Relaxed structures: amorphous SiO2/HfO2 with an oxide layer of 75% Yb and 25% Ca

Each slab has the added oxide between SiO2 below and HfO2 above. Learned potentials melted, quenched and relaxed it. DFT then relaxed only its middle, for up to 12 steps.

A slab (Ca2Hf24O107Si24Yb6), relaxed in r2SCAN:
163
Lattice="10.5 0 0 0 10.5 0 0 0 29" pbc="T T F"
O 2.996 5.014 5.15
O 5.246 6.572 5.491
O 5.366 3.873 5.551
Si 4.455 5.193 5.853
O 0.257 4.085 6.114
O 7.318 8.254 6.085
Si 1.819 4.564 6.218
O 7.016 1.911 6.29
O 10.146 8.079 6.439
Si 5.887 7.631 6.576
O 3.101 0.407 6.671
O 2.465 3.141 6.739
Si 5.922 2.995 6.811
O 4.772 8.794 6.828
O 1.563 6.036 6.881
Si 8.675 8.676 6.923
O 8.685 10.321 6.972
Si 8.118 1.306 7.324
Si 0.922 7.451 7.32
O 2.119 8.527 7.257
Si 3.167 1.871 7.419
O 9.255 2.443 7.435
Si 3.418 9.474 7.404
O 4.248 5.209 7.511
O 4.739 2.2 7.567
Si 10.026 3.853 7.568
O 6.521 4.073 7.902
O 6.17 6.789 7.949
O 9.201 5.213 7.968
O 8.483 7.932 8.349
Si 5.619 5.339 8.421
O 7.323 1.287 8.738
O 0.644 3.569 8.722
O 0.328 7.123 8.814
O 2.486 1.594 8.875
Si 9.276 6.598 8.867
O 3.622 9.763 9.007
Si 2.725 0.323 9.854
O 5.506 5.184 9.986
Si 7.577 0.946 10.324
Si 0.886 3.511 10.31
O 8.668 6.417 10.333
O 9.094 0.295 10.364
O 1.305 10.164 10.427
O 6.301 0.017 10.752
O 0.596 2.029 10.84
O 2.337 4.042 10.828
O 10.251 4.415 11.021
Si 0.031 0.558 11.06
O 3.608 0.625 11.155
O 7.588 2.163 11.412
Si 5.57 5.361 11.589
Si 5.083 0.251 11.82
Si 8.203 6.815 11.823
O 6.606 6.557 11.933
O 4.049 5.766 11.962
Si 2.705 4.898 12.199
O 8.552 8.357 12.189
O 6.093 4.058 12.364
O 1.369 5.876 12.437
Si 10.456 5.006 12.517
O 10.461 0.242 12.631
O 5.394 1.549 12.716
Si 6.656 2.567 12.737
Ca 2.439 9.108 12.686
O 4.713 9.455 12.668
O 9.092 5.849 12.827
O 2.875 3.978 13.494
O 0.152 3.897 13.654
Si 8.3 8.844 13.748
O 7.358 10.127 13.966
O 3.167 7.696 14.073
O 7.354 2.532 14.178
Si 0.026 0.075 14.27
O 7.493 7.587 14.384
O 9.778 9.099 14.453
O 1.629 10.46 14.516
Yb 5.377 8.654 14.551
Ca 8.8 4.039 15.063
Hf 1.756 4.156 15.137
O 9.746 1.083 15.243
O 0.223 5.263 15.789
Yb 7.608 0.841 15.899
O 5.12 6.932 15.922
O 3.83 9.454 15.909
Hf 2.904 7.411 15.95
Hf 2.81 0.7 16.111
O 4.256 2.054 16.144
O 1.436 2.48 16.124
O 2.924 5.438 16.118
Yb 7.215 7.111 16.425
O 6.617 9.303 16.401
O 8.562 2.715 16.962
O 8.311 5.274 16.991
O 1.086 7.585 17.044
O 1.251 0.278 17.418
Hf 10.428 1.988 17.47
Hf 10.268 5.947 17.57
O 9.035 0.33 17.711
O 8.94 7.617 17.746
Yb 4.588 5.58 17.874
O 3.627 7.574 17.905
Yb 10.379 9.186 17.95
O 3.701 0.463 17.979
Yb 5.085 9.228 17.991
O 6.393 1.091 18.06
Hf 4.736 2.316 18.095
O 3.26 3.81 18.092
O 10.478 3.956 18.234
O 6.075 3.905 18.314
O 6.258 6.926 18.383
Hf 8.075 3.939 18.633
O 1.109 5.932 19.186
O 1.137 2.055 19.264
Hf 7.8 0.399 19.352
Hf 1.888 4 19.445
Hf 2.35 0.387 19.456
Hf 2.41 7.506 19.469
Hf 7.762 7.587 19.465
O 1.226 9.158 19.532
O 6.591 9.28 19.476
O 8.674 2.252 19.711
O 8.716 5.68 19.666
O 9.057 9.236 19.85
O 3.76 2.055 19.909
O 3.602 5.754 19.864
O 3.713 9.219 19.912
O 2.476 0.472 21.502
O 7.727 0.472 21.492
O 7.728 3.95 21.493
O 2.478 3.951 21.501
O 2.49 7.461 21.497
O 7.741 7.461 21.488
O 5.005 0.463 21.697
O 10.258 0.463 21.698
O 5.006 3.956 21.697
O 10.258 3.956 21.699
O 5.016 7.46 21.685
O 10.268 7.459 21.689
Hf 3.889 2.21 21.988
Hf 9.141 2.209 21.982
Hf 3.901 5.709 21.979
Hf 9.154 5.707 21.975
Hf 3.901 9.21 21.981
Hf 9.154 9.21 21.973
Hf 1.231 0.461 23.089
Hf 6.484 0.461 23.08
Hf 1.233 3.956 23.088
Hf 6.484 3.956 23.081
Hf 1.239 7.458 23.082
Hf 6.491 7.459 23.073
O 7.786 5.708 23.443
O 7.786 9.213 23.442
O 0.083 2.209 23.511
O 2.527 2.212 23.47
O 5.336 2.211 23.51
O 7.778 2.211 23.461
O 0.094 5.712 23.506
O 2.535 5.708 23.452
O 5.346 5.714 23.502
O 0.093 9.206 23.504
O 2.535 9.212 23.453
O 5.347 9.207 23.503

A slab (Ca2Hf24O107Si24Yb6), relaxed in r2SCAN:
163
Lattice="10.5 0 0 0 10.5 0 0 0 29" pbc="T T F"
O 10.183 8.895 5.155
O 0.717 1.18 5.378
O 9.416 6.224 5.426
O 10.373 3.712 5.504
O 7.665 4.291 5.775
Si 0.645 10.102 5.85
O 4.187 0.811 5.872
O 5.076 3.48 5.918
Si 9.2 7.764 5.921
O 7.568 8.087 5.974
O 2.205 9.547 6.005
O 2.51 2.918 6.054
Si 9.216 4.729 6.079
Si 0.905 2.618 6.18
O 4.89 8.663 6.328
Si 3.995 2.358 6.447
Si 6.223 4.49 6.523
O 5.842 6.102 6.485
Si 3.746 9.859 6.546
Si 6.169 7.696 6.783
O 10.27 10.38 7.183
O 9.73 7.758 7.455
O 9.373 4.705 7.71
O 0.59 2.769 7.8
O 4.166 2.169 8.067
O 6.368 3.982 8.051
Si 9.988 9.17 8.197
O 3.679 10.112 8.166
O 6.127 0.39 8.348
O 6.428 7.874 8.407
Si 10.389 3.931 8.722
Si 4.596 0.791 8.829
O 0.977 9.071 8.817
O 8.571 9.499 8.874
O 0.942 5.043 9.239
Si 5.84 4.578 9.533
Si 7.261 10.372 9.52
O 4.548 5.734 9.581
Yb 7.828 7.229 9.909
O 3.234 8.265 9.943
O 7.224 5.272 10.046
O 9.87 3.193 10.081
Si 1.877 9.176 10.142
O 4.275 1.016 10.395
O 7.971 1.004 10.415
O 9.929 6.894 10.4
O 1.892 0.302 10.459
O 5.56 3.387 10.538
Si 3.68 6.747 10.483
Si 0.629 5.878 10.607
O 6.694 9.266 10.614
O 1.993 2.845 10.819
Si 2.854 1.487 11.046
O 2.168 6.32 11.062
Ca 7.612 3.1 11.239
Si 0.472 3.208 11.379
O 1.103 8.755 11.508
Ca 9.981 0.142 11.617
O 0.364 4.774 11.811
O 4.334 7.095 11.934
O 7.304 7.031 12.084
O 10.415 2.158 12.41
Yb 5.798 8.585 12.362
O 3.097 1.433 12.658
Yb 2.381 7.841 12.891
O 3.895 9.393 13.083
O 6.928 4.654 13.539
Si 7.446 6.247 13.493
O 9.117 0.13 13.68
Si 3.093 0.156 13.702
O 7.185 2.032 13.984
O 1.584 10.151 13.957
O 8.868 6.408 14.177
O 6.685 9.787 14.219
O 6.333 7.217 14.338
Si 7.77 0.553 14.452
Si 6.834 3.489 14.736
O 1.698 6.966 14.664
O 3.798 0.8 14.988
Yb 0.107 0.542 15.264
Si 6.579 8.49 15.332
Hf 3.41 2.676 15.404
O 5.383 3.326 15.459
O 3.079 4.71 15.455
Yb 10.015 7.147 15.701
O 1.309 2.408 15.789
O 7.931 3.9 15.842
Si 2.277 6.058 15.894
O 8.292 0.609 15.984
O 7.973 8.447 16.149
O 5.267 8.71 16.2
O 0.351 9.093 16.229
O 0.827 5.441 16.447
O 2.889 6.996 17.071
O 3.393 2.431 17.317
Hf 1.238 3.687 17.396
O 9.264 6.247 17.525
O 6.252 0.37 17.721
O 10.133 0.582 17.674
Hf 8.119 4.578 17.672
O 6.351 5.663 17.654
Hf 8.156 9.872 17.705
O 2.889 10.251 17.906
Yb 4.841 4.082 17.982
Hf 4.8 9.39 17.988
O 9.768 3.386 18.135
Hf 0.967 9.469 18.081
O 2.8 4.702 18.159
O 6.914 3.179 18.504
O 6.783 8.588 18.633
O 9.53 8.726 18.701
O 1.392 2.596 19.127
Hf 2.816 6.445 19.111
O 1.311 7.842 19.119
O 4.408 7.823 19.127
Hf 3.008 1.406 19.206
Hf 6.28 1.527 19.339
Hf 10.07 1.701 19.302
Hf 6.234 6.792 19.291
Hf 9.965 6.821 19.318
O 4.576 2.621 19.516
O 8.197 0.631 19.593
O 8.115 5.72 19.739
O 4.667 0.125 19.771
O 1.073 0.238 19.786
O 4.678 5.444 19.758
O 0.966 5.502 19.765
O 2.862 1.444 21.396
O 6.361 1.441 21.397
O 9.868 1.446 21.398
O 2.86 6.693 21.395
O 6.365 6.69 21.392
O 9.872 6.695 21.396
O 2.858 4.166 21.593
O 6.361 4.163 21.59
O 9.862 4.166 21.589
O 2.863 9.416 21.596
O 6.362 9.414 21.59
O 9.864 9.416 21.595
Hf 1.113 0.031 21.882
Hf 4.611 0.03 21.881
Hf 8.111 0.028 21.882
Hf 1.111 5.283 21.879
Hf 4.609 5.278 21.875
Hf 8.11 5.278 21.877
Hf 2.858 2.693 22.982
Hf 6.358 2.692 22.981
Hf 9.861 2.695 22.982
Hf 2.862 7.942 22.982
Hf 6.362 7.94 22.979
Hf 9.865 7.944 22.983
O 4.613 6.645 23.348
O 8.113 6.647 23.348
O 1.112 1.401 23.355
O 4.61 1.397 23.355
O 8.107 1.397 23.353
O 1.108 3.844 23.408
O 4.61 3.838 23.403
O 8.11 3.839 23.404
O 1.112 6.649 23.355
O 1.114 9.092 23.412
O 4.614 9.086 23.406
O 8.11 9.088 23.407

A slab (Ca2Hf24O107Si24Yb6), relaxed in r2SCAN:
163
Lattice="10.5 0 0 0 10.5 0 0 0 29" pbc="T T F"
O 1.71 0.561 5.239
O 2.025 3.406 5.366
O 2.77 6.049 5.629
O 9.518 6.581 5.619
O 8.828 3.955 5.677
O 4.935 7.755 5.742
O 2.35 8.626 5.747
O 10.242 9.147 5.713
Si 1.447 2 5.96
O 10.325 1.927 6.082
Si 1.227 9.735 6.082
O 7.623 1.511 6.187
Si 3.375 7.465 6.197
Si 2.111 4.739 6.342
O 7.717 8.217 6.293
Si 9.323 7.994 6.401
Si 8.882 2.516 6.454
Si 9.522 5.212 6.461
Si 6.15 8.318 6.713
O 0.576 4.932 6.841
O 5.924 9.937 6.806
Si 6.875 0.625 7.353
O 2.175 1.933 7.417
O 3.033 4.495 7.638
O 1.116 10.161 7.672
O 8.635 5.38 7.829
O 3.365 7.484 7.822
O 9.944 7.774 7.907
O 8.842 2.826 8.052
O 5.944 7.46 8.093
O 8.086 10.448 8.198
O 5.98 1.523 8.346
Si 1.67 0.915 8.569
Si 8.258 4.146 8.804
Si 4.543 7.228 8.912
O 6.67 3.954 9.027
O 0.117 1.258 9.139
Si 3.392 4.51 9.208
Si 9.253 0.37 9.342
Si 5.782 2.671 9.478
O 4.441 5.728 9.464
Si 10.078 7.859 9.533
O 4.225 3.131 9.566
O 2.568 0.608 9.827
O 9.773 9.429 9.968
O 1.038 7.555 10.13
O 4.3 8.277 10.109
O 9.069 4.426 10.173
O 2.162 4.551 10.223
O 8.882 7.107 10.44
O 8.442 1.036 10.533
O 6.209 2.188 10.947
Yb 1.837 9.466 11.155
Si 8.816 5.606 11.277
Ca 2.533 2.433 11.432
Si 7.41 1.404 11.722
Si 4.46 8.154 11.75
O 7.339 5.401 11.856
Yb 1.785 5.96 11.873
O 3.892 6.719 12.244
O 5.994 8.073 12.206
O 1.187 0.642 12.307
O 10.036 5.748 12.339
Yb 8.034 8.719 12.255
O 3.692 9.475 12.252
O 6.832 0.089 12.439
O 8.23 2.373 12.718
O 1.339 8.036 12.741
O 2.612 4.338 12.945
O 4.109 2.225 13.018
O 9.45 9.937 13.031
Yb 6.016 6.147 13.256
Si 0.202 0.261 13.535
O 7.935 7.172 13.733
Ca 4.895 0.297 13.771
Si 3.699 3.546 13.885
Si 8.922 2.58 14.171
O 9.642 3.999 14.234
O 5.104 4.398 14.261
Si 1.249 8.279 14.345
O 10.298 1.622 14.37
Hf 9.312 5.941 14.536
O 0.976 9.874 14.673
O 0.179 7.266 14.973
O 2.688 8.016 14.989
O 2.982 3.078 15.235
O 7.896 2.253 15.34
O 4.507 9.849 15.813
Yb 6.308 3.491 15.935
O 7.968 5.404 15.898
Yb 1.145 2.682 15.981
Si 3.641 8.522 16.178
O 4.612 7.24 16.358
O 0.719 4.573 16.485
O 5.372 1.84 16.67
O 2.754 9.319 17.444
O 2.425 1.573 17.542
Hf 4.654 0.429 17.712
O 10.112 1.505 17.656
O 6.137 4.63 17.68
O 9.957 9.431 17.774
Hf 7.987 5.68 17.947
Hf 4.675 5.95 17.922
O 9.923 6.555 17.874
O 2.695 6.827 17.868
O 6.51 7.131 17.996
O 6.514 10.098 17.953
Hf 1.24 5.457 18.12
Hf 1.125 0.064 18.165
Hf 8.383 0.154 18.209
O 3.328 4.386 18.321
O 8.704 4.006 18.63
Hf 2.827 2.708 19.284
O 1.031 3.868 19.323
O 4.537 9.253 19.285
Hf 9.873 2.708 19.371
Hf 9.909 7.938 19.354
Hf 2.878 8.103 19.407
Hf 6.376 8.408 19.438
O 4.359 1.459 19.504
O 1.19 9.204 19.607
O 8.251 9.218 19.583
O 8.371 1.346 19.74
O 1.165 1.344 19.791
O 4.602 6.729 19.782
O 8.225 6.683 19.821
O 1.115 6.694 19.858
O 9.886 2.607 21.445
O 2.901 7.851 21.446
O 6.407 7.858 21.45
O 9.891 7.853 21.441
O 2.892 2.603 21.451
O 6.393 2.61 21.456
O 2.899 0.076 21.638
O 6.397 0.08 21.645
O 9.894 0.079 21.635
O 2.897 5.324 21.647
O 9.896 5.324 21.642
O 6.396 5.33 21.653
Hf 1.145 1.191 21.924
Hf 4.647 1.194 21.936
Hf 8.145 1.198 21.93
Hf 1.146 6.437 21.928
Hf 4.647 6.442 21.935
Hf 8.149 6.446 21.932
Hf 2.893 3.853 23.038
Hf 6.394 3.86 23.043
Hf 9.893 3.854 23.034
Hf 2.899 9.105 23.029
Hf 6.402 9.108 23.035
Hf 9.897 9.107 23.025
O 1.138 2.557 23.399
O 4.64 2.56 23.412
O 8.146 2.565 23.408
O 1.147 7.81 23.394
O 4.652 7.811 23.405
O 8.157 7.814 23.407
O 1.148 10.251 23.449
O 1.144 5.001 23.462
O 4.641 5.003 23.467
O 8.146 5.008 23.463
O 4.647 10.251 23.459
O 8.15 10.258 23.456

A slab (Ca2Hf24O107Si24Yb6), relaxed in r2SCAN:
163
Lattice="10.5 0 0 0 10.5 0 0 0 29" pbc="T T F"
O 8.546 9.016 5.144
O 9.991 1.163 5.341
O 8.214 6.169 5.374
O 1.482 3.083 5.769
O 9.409 3.753 5.786
Si 7.879 7.685 5.907
Si 9.007 10.452 5.895
O 6.736 4.058 5.97
O 7.59 0.715 6.112
Si 10.462 2.546 6.13
O 2.165 5.665 6.053
O 6.249 7.796 6.063
Si 8.198 4.75 6.216
O 4.088 3.887 6.39
O 3.49 7.952 6.356
Si 2.477 4.132 6.537
O 5.176 10.099 6.579
Si 4.969 8.501 6.801
Si 5.566 3.624 7.018
Si 2.273 7.023 6.951
O 0.841 7.789 7
Si 6.334 0.602 7.131
O 9.816 9.944 7.22
O 5.664 2.043 7.331
O 8.616 7.689 7.345
O 10.492 2.224 7.713
Si 10.016 8.405 7.721
O 8.33 4.993 7.833
O 2.137 4.033 8.122
O 5.89 4.426 8.417
O 4.992 8.235 8.389
O 6.987 0.029 8.496
O 2.608 6.528 8.476
Si 7.31 4.896 9.097
O 1.436 0.731 9.156
Si 0.055 1.565 9.161
Si 2.115 5.202 9.31
O 9.653 8.754 9.252
Si 8.343 9.89 9.327
O 4.14 0.065 9.567
O 9.228 0.708 9.577
Si 4.216 8.902 9.65
O 7.172 6.362 9.816
O 2.554 8.858 9.85
Si 2.543 0.034 10.08
O 7.957 3.798 10.092
O 0.717 5.62 10.064
O 0.001 2.752 10.24
O 3.123 4.808 10.475
O 7.649 9.041 10.554
Si 7.771 7.409 10.915
Si 9.163 3.209 11.057
O 4.769 8.344 11.054
O 9.274 6.999 11.28
O 5.271 3.655 11.455
Si 10.419 5.852 11.487
O 2.366 0.375 11.617
Si 4.04 4.591 11.789
O 8.507 2.008 11.887
O 9.686 4.479 11.908
O 4.524 6.069 12.315
O 6.868 7.369 12.269
Si 5.256 7.485 12.382
Yb 6.535 2.543 12.67
O 0.804 6.351 12.727
Yb 2.779 9.349 12.927
O 3.12 4.038 13.047
Ca 8.581 10.485 13.056
O 6.364 0.512 13.268
O 4.665 8.378 13.601
O 0.932 8.743 13.61
O 7.9 3.598 14.056
Si 0.596 7.233 14.121
O 5.264 3.144 14.26
Si 3.754 3.669 14.493
O 9.638 1.513 14.609
O 3.353 10.457 14.598
O 9.607 7.066 14.828
Hf 5.449 10.213 14.869
O 6.419 6.547 14.98
Si 9.071 3.017 15.055
O 7.703 9.473 15.076
O 10.282 3.999 15.345
O 1.569 6.632 15.261
O 2.877 2.795 15.534
Yb 6.555 4.518 15.477
O 4.151 4.951 15.489
Yb 1.769 0.906 15.675
Hf 7.854 7.516 15.745
Ca 3.748 7.22 15.948
O 5.601 1.166 16.145
O 0.236 9.873 16.218
Yb 8.876 0.463 16.333
O 8.169 2.682 16.436
O 5.322 8.858 16.392
Yb 0.079 5.614 16.612
O 8.181 5.537 16.808
Hf 3.693 4.178 17.344
O 5.971 3.928 17.514
O 2.221 0.417 17.627
O 1.725 4.359 17.621
O 2.35 8.094 17.624
O 7.656 8.082 17.68
O 7.38 0.322 17.888
Hf 5.955 1.877 17.937
O 3.893 5.935 18.072
O 10.228 7.374 18.061
Hf 0.8 9.312 18.05
O 9.985 0.97 18.151
Hf 5.999 9.175 18.253
O 4.035 2.53 18.458
Hf 7.833 4.426 18.51
O 9.792 4.377 18.665
O 5.001 0.323 18.933
Hf 3.1 0.832 19.338
Hf 3.129 7.399 19.296
O 4.943 8.009 19.298
Hf 1.034 4.124 19.435
Hf 8.726 7.706 19.365
Hf 8.644 0.542 19.458
O 7.417 2.45 19.468
O 9.877 9.38 19.578
O 7.589 5.947 19.724
O 2.183 9.439 19.828
O 1.784 2.336 19.915
O 1.812 5.883 19.935
O 7.38 9.322 19.921
O 3.307 0.633 21.523
O 8.559 0.635 21.531
O 3.306 4.137 21.524
O 8.556 4.138 21.531
O 3.308 7.636 21.523
O 8.559 7.634 21.53
O 0.78 0.64 21.722
O 6.032 0.642 21.722
O 0.778 4.14 21.719
O 6.031 4.141 21.722
O 0.781 7.639 21.721
O 6.032 7.641 21.724
Hf 1.894 2.391 22.007
Hf 7.146 2.391 22.014
Hf 1.895 5.89 22.007
Hf 7.146 5.891 22.016
Hf 1.896 9.39 22.008
Hf 7.147 9.391 22.015
Hf 4.559 0.639 23.108
Hf 9.811 0.639 23.114
Hf 4.559 4.14 23.108
Hf 9.811 4.139 23.113
Hf 4.559 7.64 23.109
Hf 9.811 7.639 23.113
O 0.457 2.391 23.535
O 3.264 2.388 23.478
O 5.705 2.39 23.536
O 8.515 2.391 23.487
O 0.459 5.889 23.534
O 3.266 5.891 23.479
O 5.706 5.89 23.536
O 8.516 5.891 23.489
O 0.458 9.391 23.534
O 3.266 9.388 23.48
O 5.705 9.392 23.535
O 8.517 9.387 23.488

A slab (Ca2Hf24O107Si24Yb6), relaxed in r2SCAN:
163
Lattice="10.5 0 0 0 10.5 0 0 0 29" pbc="T T F"
O 1.194 2.421 5.141
O 9.444 0.815 5.5
O 1.853 4.984 5.523
O 3.773 2.955 5.566
O 1.628 7.661 5.618
O 3.962 6.274 5.844
O 5.391 8.342 5.774
O 7.312 9.922 5.799
O 5.031 0.62 5.914
Si 2.246 3.444 5.858
O 1.341 10.381 5.919
Si 0.433 1.247 5.962
O 9.752 8.802 6.089
Si 2.404 6.354 6.213
O 6.418 5.698 6.345
Si 0.856 8.887 6.357
Si 5.823 9.786 6.388
Si 8.786 10.09 6.352
Si 4.861 2.137 6.473
O 6.269 3.005 6.485
Si 5.295 6.881 6.488
Si 6.443 4.4 7.337
O 0.125 1.775 7.466
O 2.088 3.343 7.457
O 2.34 6.485 7.842
O 4.353 1.982 8.024
O 1.108 8.76 7.954
O 5.719 9.681 8.017
O 8.699 10.322 7.967
O 5.27 7.155 8.09
O 5.158 4.375 8.333
Si 0.986 2.712 8.446
O 7.704 4.504 8.368
Si 1.553 7.498 8.856
Si 5.941 8.342 8.945
O 0.121 3.906 9.093
Si 4.573 3.108 9.186
O 7.514 8.351 9.31
Si 8.272 9.815 9.428
O 0.401 6.583 9.494
O 1.427 1.684 9.611
O 3.305 3.693 10.019
Si 7.856 4.467 9.983
O 7.274 0.408 10.103
Si 0.166 5.14 10.121
O 2.499 8.004 10.066
O 5.572 2.448 10.28
O 5.05 8.581 10.252
O 9.57 9.634 10.321
O 8.087 2.927 10.498
O 9.143 5.208 10.621
O 3.15 10.482 10.607
O 6.653 5.171 10.831
Si 6.932 1.779 10.868
Si 3.591 8.916 10.905
Si 1.905 0.929 10.974
O 1.141 4.6 11.312
Si 2.526 3.718 11.446
O 0.785 0.154 11.826
O 2.249 2.208 11.939
Si 10.049 9.592 11.886
Si 6.783 5.659 12.391
O 10.282 8.082 12.35
O 7.07 1.697 12.455
O 3.752 8.723 12.469
O 3.318 4.407 12.622
O 6.525 7.219 12.68
Ca 9.092 3.26 12.789
O 8.864 10.073 12.908
O 8.188 5.332 13.124
O 5.737 4.837 13.333
Yb 8.544 7.896 13.541
Si 4.189 4.989 13.81
Yb 5.077 8.207 14.004
Hf 7.339 0.548 14.221
O 3.733 6.467 14.207
O 6.958 9.135 14.393
O 8.9 1.904 14.499
O 5.508 1.095 14.718
O 4.152 4.207 15.23
Ca 7.359 5.467 15.389
O 9.153 7.033 15.364
O 9.465 4.312 15.628
O 5.568 7.094 16
Yb 4.836 2.425 16.051
Hf 0.105 5.909 16.133
Hf 8.796 2.571 16.322
O 6.886 3.464 16.336
O 1.714 4.686 16.328
O 1.678 7.388 16.276
O 7.712 0.654 16.399
Yb 3.547 6.049 16.414
O 2.294 10.101 16.486
Si 1.915 8.703 17.192
O 10.483 2.378 17.756
O 2.865 2.483 17.802
O 7.774 5.65 17.911
Yb 6.408 7.324 17.944
Yb 1.51 0.789 18.038
O 5.169 5.352 17.982
O 0.546 9.167 18.037
O 5.486 2.116 18.093
O 10.44 5.53 18.052
O 5.771 9.386 18.09
Hf 6.887 0.54 18.224
O 7.999 2.355 18.298
Hf 1.578 4.102 18.321
O 3.135 8.382 18.26
Hf 6.788 3.997 18.456
O 2.626 5.816 18.47
O 8.317 7.787 19.163
O 8.4 0.172 19.407
O 3.074 0.408 19.479
Hf 9.218 5.939 19.546
Hf 4.362 9.317 19.547
Hf 4.085 2.149 19.588
Hf 9.762 9.143 19.604
Hf 9.491 2.287 19.654
Hf 4.111 5.501 19.683
O 2.971 3.816 19.917
O 8.269 4.128 19.894
O 5.211 7.383 19.94
O 0.298 0.588 20.019
O 0.333 3.807 20.023
O 5.561 0.509 20.09
O 5.509 3.909 20.087
O 0.153 7.387 20.165
O 4.329 2.201 21.717
O 9.579 2.202 21.715
O 4.327 5.704 21.715
O 9.577 5.704 21.714
O 4.327 9.201 21.714
O 9.578 9.204 21.713
O 1.607 2.195 21.911
O 6.856 2.196 21.912
O 1.606 5.693 21.911
O 6.856 5.694 21.913
O 1.606 9.195 21.911
O 6.856 9.195 21.91
Hf 0.493 0.445 22.2
Hf 5.743 0.444 22.199
Hf 0.493 3.945 22.199
Hf 5.743 3.946 22.2
Hf 0.494 7.445 22.197
Hf 5.743 7.445 22.199
Hf 3.079 2.194 23.301
Hf 8.33 2.195 23.301
Hf 3.078 5.694 23.3
Hf 8.33 5.695 23.299
Hf 3.079 9.193 23.299
Hf 8.329 9.195 23.3
O 1.934 0.444 23.725
O 4.375 0.446 23.671
O 7.184 0.445 23.724
O 9.625 0.45 23.673
O 1.933 3.944 23.726
O 4.374 3.949 23.672
O 7.184 3.945 23.728
O 9.625 3.95 23.669
O 1.934 7.443 23.723
O 4.374 7.449 23.672
O 7.184 7.445 23.725
O 9.625 7.45 23.67

A slab (Ca2Hf24O107Si24Yb6), relaxed in r2SCAN:
163
Lattice="10.5 0 0 0 10.5 0 0 0 29" pbc="T T F"
O 4.05 3.231 5.284
O 6.595 4.036 5.357
O 1.349 4.02 5.537
O 7.47 6.649 5.547
O 6.12 1.372 5.694
O 5.039 7.69 5.702
O 3.249 5.728 5.767
Si 5.555 2.891 5.869
O 6.96 9.418 5.904
Si 2.902 4.169 6.017
O 9.084 4.483 5.955
Si 7.578 5.099 6.121
Si 6.583 7.89 6.183
O 8.576 0.774 6.375
Si 0.034 3.964 6.521
Si 3.808 7.034 6.531
Si 7.029 0.372 6.63
O 2.605 8.134 6.641
O 0.008 2.388 6.909
O 0.534 10.145 6.873
Si 9.966 0.881 7.185
O 5.448 2.96 7.475
Si 1.488 8.949 7.527
O 2.979 3.756 7.608
O 0.316 5.029 7.713
O 6.995 5.216 7.656
O 6.71 7.757 7.808
O 4.504 6.445 7.905
O 0.514 7.755 8.082
O 6.599 0.377 8.254
Si 4.164 3.02 8.432
Si 6.077 6.374 8.375
O 2.411 9.719 8.612
O 9.461 0.794 8.715
Si 0.559 6.25 8.723
O 3.743 1.508 8.841
Si 2.6 0.579 9.452
O 1.254 1.478 9.532
O 1.888 6.217 9.647
O 9.799 3.21 9.771
O 4.638 3.784 9.768
O 9.787 5.908 9.769
Si 6.671 0.044 9.855
Si 10.196 1.647 9.89
O 6.119 6.553 9.978
O 5.64 9.316 10.059
O 6.405 1.421 10.637
Si 9.435 4.553 10.604
O 3.859 7.72 10.642
O 8.015 9.859 10.593
Si 5.471 7.878 10.772
O 2.939 0.134 10.961
Si 2.512 6.947 10.969
Yb 5.958 3.306 11.268
O 7.945 4.367 11.287
O 9.783 1.069 11.361
O 1.419 7.987 11.602
Si 8.863 10.335 11.878
O 10.303 4.559 11.999
O 2.851 5.868 12.093
O 1.691 2.156 12.274
O 6.009 7.743 12.272
Si 2.46 0.785 12.35
O 9.792 9.088 12.489
O 4.192 3.572 12.724
Yb 1.814 4.166 12.661
Si 0.854 8.761 12.891
O 7.969 0.104 13.205
O 1.627 10.16 13.198
O 3.783 0.94 13.289
Hf 8.64 4.551 13.399
Ca 4.74 6.099 13.394
O 6.123 2.087 13.595
Si 4.534 2.35 13.732
Ca 7.772 8.055 13.704
O 6.757 4.782 13.836
O 9.2 6.275 14.082
O 1.045 7.981 14.309
O 1.366 4.872 14.576
Hf 6.98 0.722 14.85
O 9.455 3.72 14.978
O 6.083 7.218 14.994
O 3.94 2.484 15.222
O 5.199 0.027 15.383
O 4.306 5.252 15.43
Yb 2.964 0.517 15.635
Hf 10.363 5.648 15.681
O 3.403 8.442 15.674
O 7.473 9.436 15.731
Si 1.775 8.206 15.811
O 1.259 1.939 15.872
Yb 6.303 5.213 15.883
Yb 2.736 4.039 15.999
O 7.723 2.101 16.126
Hf 5.451 8.634 16.098
O 1.315 9.625 16.44
O 1.194 6.92 16.602
Hf 10.081 2.405 16.725
O 8.44 5.724 16.749
O 0.367 4.326 17.18
O 9.739 0.501 17.418
O 5.951 3.639 17.51
Si 7.055 2.432 17.636
O 3.069 0.691 17.691
O 6.319 7.996 17.742
Yb 8.268 9.473 17.843
O 6.666 0.883 18.029
O 3.035 4.311 18.009
Hf 1.257 0.278 18.227
O 8.364 3.127 18.371
O 9.674 8.072 18.447
O 0.638 2.254 18.578
Hf 8.622 5.16 18.605
Hf 1.397 4.122 19.121
O 4.965 5.881 19.349
Hf 4.521 3.954 19.358
O 10.324 5.538 19.402
O 4.646 9.293 19.434
Hf 0.584 7.497 19.648
Hf 5.758 7.622 19.638
O 1.496 9.334 19.615
Hf 5.659 0.42 19.751
O 7.526 6.201 19.807
O 7.257 9.524 19.85
O 5.714 2.438 19.855
O 2.794 2.844 19.928
O 2.127 6.069 19.872
O 4.021 0.737 21.437
O 9.27 0.738 21.431
O 4.019 4.233 21.438
O 9.268 4.234 21.433
O 4.016 7.731 21.432
O 9.266 7.733 21.426
O 1.491 0.736 21.631
O 6.739 0.732 21.628
O 1.489 4.234 21.632
O 6.738 4.231 21.631
O 1.485 7.734 21.621
O 6.736 7.733 21.62
Hf 2.605 2.486 21.922
Hf 7.854 2.483 21.915
Hf 2.602 5.986 21.916
Hf 7.852 5.983 21.91
Hf 2.603 9.483 21.913
Hf 7.852 9.482 21.908
Hf 0.016 0.733 23.019
Hf 5.267 0.73 23.022
Hf 0.014 4.234 23.021
Hf 5.266 4.232 23.023
Hf 0.013 7.733 23.013
Hf 5.266 7.731 23.016
O 1.159 2.484 23.445
O 3.968 2.486 23.402
O 6.411 2.48 23.442
O 9.217 2.486 23.393
O 1.158 5.986 23.439
O 3.967 5.986 23.393
O 6.41 5.984 23.437
O 9.215 5.989 23.389
O 1.16 9.48 23.438
O 3.969 9.482 23.388
O 6.412 9.479 23.438
O 9.218 9.484 23.383
